Relaxed structures: Fm-3m Al(100) on Cmcm LaRh(010)

2 cells of Al(100) on 1 of LaRh(010), with [010] along [100]; the film is strained by +3.0% and −0.3% in the plane and −1.3% along its normal. The learned potential PET-MAD placed the film on the substrate, for up to three pairs of terminations. DFT then relaxed up to 6 Å on each side of the interface, with the rest of the substrate held and the rest of the film rigid, and the same atoms of each slab alone.

The interface (Al12La4Rh4), relaxed in r2SCAN+rVV10:
20
Lattice="3.966 0 0 0 4.0978 0 0 0 34.56" pbc="T T F"
La 1.978 1.028 6.72
Rh 3.954 3.072 7.293
Rh 3.966 1.025 9.298
La 1.978 3.076 9.822
La 3.96 1.079 12.337
Rh 1.967 2.505 13.485
La 3.957 3.802 15.261
Rh 1.973 1.778 16.397
Al 3.955 1.778 17.939
Al 1.972 3.827 17.939
Al 3.955 3.839 19.915
Al 1.972 1.789 19.977
Al 3.954 1.787 21.955
Al 1.971 3.838 21.957
Al 1.971 1.794 24.029
Al 3.954 3.842 24.029
Al 3.956 1.793 26.02
Al 1.973 3.842 26.02
Al 1.973 1.792 28.03
Al 3.956 3.841 28.03

The strained slab of Fm-3m Al(100) alone (Al12), relaxed in r2SCAN+rVV10:
12
Lattice="3.966 0 0 0 4.0978 0 0 0 23.04" pbc="T T F"
Al 3.951 1.824 6.46
Al 1.968 3.873 6.46
Al 1.968 1.824 8.458
Al 3.951 3.873 8.458
Al 3.951 1.824 10.44
Al 1.968 3.873 10.44
Al 1.967 1.824 12.518
Al 3.95 3.873 12.518
Al 3.952 1.823 14.509
Al 1.969 3.872 14.509
Al 1.969 1.823 16.519
Al 3.952 3.872 16.519
